Relaxed surfaces of Sc2PtAs (P21/m)

Miller indices refer to the conventional cell with roughly a = 5.4 Å, b = 4.0 Å, c = 7.4 Å, beta = 110.0°. A slab's termination, or an adsorbate's site, needn't be the most stable one. Unless it was free, the lattice is the bulk crystal's, which may come from another functional.

A (100) slab (4 As, 4 Pt and 8 Sc atoms), relaxed in RPBE:
16
Lattice="4.0632 0 0 0 7.6341 0 0 0 23.4087" pbc="T T F"
As 1.016 0.824 7.561
Pt 1.016 4.684 7.614
Sc 3.047 6.596 8.015
Sc 3.047 2.74 8.11
Sc 1.016 4.671 10.208
Sc 1.016 1.024 10.311
Pt 3.047 2.824 10.806
As 3.047 6.629 10.774
As 1.016 2.964 12.635
Pt 1.016 6.77 12.603
Sc 3.047 0.936 13.097
Sc 3.047 4.922 13.2
Sc 1.016 6.854 15.299
Sc 1.016 2.998 15.394
As 3.047 1.135 15.847
Pt 3.047 4.91 15.794

A (100) slab with H added as an adsorbate (8 As, 1 H, 8 Pt and 16 Sc atoms), relaxed in RPBE with the first 16 atoms held:
33
Lattice="-8.1264 0 0 -4.0632 -7.6341 0 0 0 23.4087" pbc="T T F"
As -11.174 -6.81 6.311
As -7.111 -6.81 6.311
Pt -7.111 -2.95 6.364
Pt -3.047 -2.95 6.364
Sc -5.079 -1.038 6.765
Sc -1.016 -1.038 6.765
Sc -9.142 -4.894 6.86
Sc -5.079 -4.894 6.86
Sc -7.111 -2.963 8.958
Sc -3.047 -2.963 8.958
Sc -11.174 -6.61 9.061
Sc -7.111 -6.61 9.061
As -5.079 -1.005 9.524
As -1.016 -1.005 9.524
Pt -9.142 -4.81 9.556
Pt -5.079 -4.81 9.556
Pt -7.111 -0.904 11.345
As -7.111 -4.681 11.389
As -3.047 -4.689 11.382
Pt -3.047 -0.857 11.351
Sc -9.154 -6.713 11.85
Sc -5.067 -6.713 11.85
Sc -9.164 -2.715 11.948
Sc -5.057 -2.715 11.948
Sc -3.047 -4.75 14.145
Sc -7.111 -4.535 14.147
Sc -7.111 -0.921 14.057
Sc -3.047 -0.715 14.066
As -9.139 -6.524 14.593
As -5.083 -6.524 14.593
Pt -9.265 -2.747 14.565
Pt -4.956 -2.747 14.565
H -3.047 -2.721 15.126

A (100) slab with H added as an adsorbate (8 As, 1 H, 8 Pt and 16 Sc atoms), relaxed in RPBE with the first 16 atoms held:
33
Lattice="-8.1264 0 0 -4.0632 -7.6341 0 0 0 23.4087" pbc="T T F"
As -11.174 -6.81 6.311
As -7.111 -6.81 6.311
Pt -7.111 -2.95 6.364
Pt -3.047 -2.95 6.364
Sc -5.079 -1.038 6.765
Sc -1.016 -1.038 6.765
Sc -9.142 -4.894 6.86
Sc -5.079 -4.894 6.86
Sc -7.111 -2.963 8.958
Sc -3.047 -2.963 8.958
Sc -11.174 -6.61 9.061
Sc -7.111 -6.61 9.061
As -5.079 -1.005 9.524
As -1.016 -1.005 9.524
Pt -9.142 -4.81 9.556
Pt -5.079 -4.81 9.556
As -7.115 -4.655 11.366
As -3.043 -4.655 11.366
Pt -7.116 -0.838 11.387
Pt -3.043 -0.838 11.387
Sc -9.142 -6.707 11.88
Sc -5.079 -6.672 11.861
Sc -9.142 -2.71 11.929
Sc -5.079 -2.691 11.979
Sc -7.208 -4.592 14.14
Sc -2.95 -4.592 14.14
Sc -7.17 -0.736 14.142
Sc -2.988 -0.736 14.142
As -5.079 -6.316 14.539
Pt -5.079 -2.716 14.539
As -9.142 -6.559 14.639
Pt -9.142 -2.682 14.558
H -1.016 -1.325 15.582

A (100) slab with CH3 added as an adsorbate (8 As, 1 C, 3 H, 8 Pt and 16 Sc atoms), relaxed in RPBE with the first 16 atoms held:
36
Lattice="-8.1264 0 0 -4.0632 -7.6341 0 0 0 23.4087" pbc="T T F"
As -11.174 -6.81 6.311
As -7.111 -6.81 6.311
Pt -7.111 -2.95 6.364
Pt -3.047 -2.95 6.364
Sc -5.079 -1.038 6.765
Sc -1.016 -1.038 6.765
Sc -9.142 -4.894 6.86
Sc -5.079 -4.894 6.86
Sc -7.111 -2.963 8.958
Sc -3.047 -2.963 8.958
Sc -11.174 -6.61 9.061
Sc -7.111 -6.61 9.061
As -5.079 -1.005 9.524
As -1.016 -1.005 9.524
Pt -9.142 -4.81 9.556
Pt -5.079 -4.81 9.556
Pt -7.101 -0.874 11.344
Pt -3.054 -0.885 11.317
As -7.103 -4.672 11.428
As -3.06 -4.683 11.394
Sc -9.13 -6.685 11.854
Sc -5.096 -6.731 11.862
Sc -9.137 -2.721 11.943
Sc -5.08 -2.717 11.963
Sc -3.155 -0.893 14.033
Sc -7.047 -0.822 14.038
Sc -3.118 -4.629 14.16
Sc -7.066 -4.701 14.321
Pt -9.244 -2.714 14.522
As -5.07 -6.622 14.575
As -9.173 -6.504 14.603
Pt -5.177 -2.809 14.696
C -6.263 -3.597 16.511
H -7.012 -4.425 16.58
H -6.748 -2.744 17.008
H -5.431 -3.942 17.143
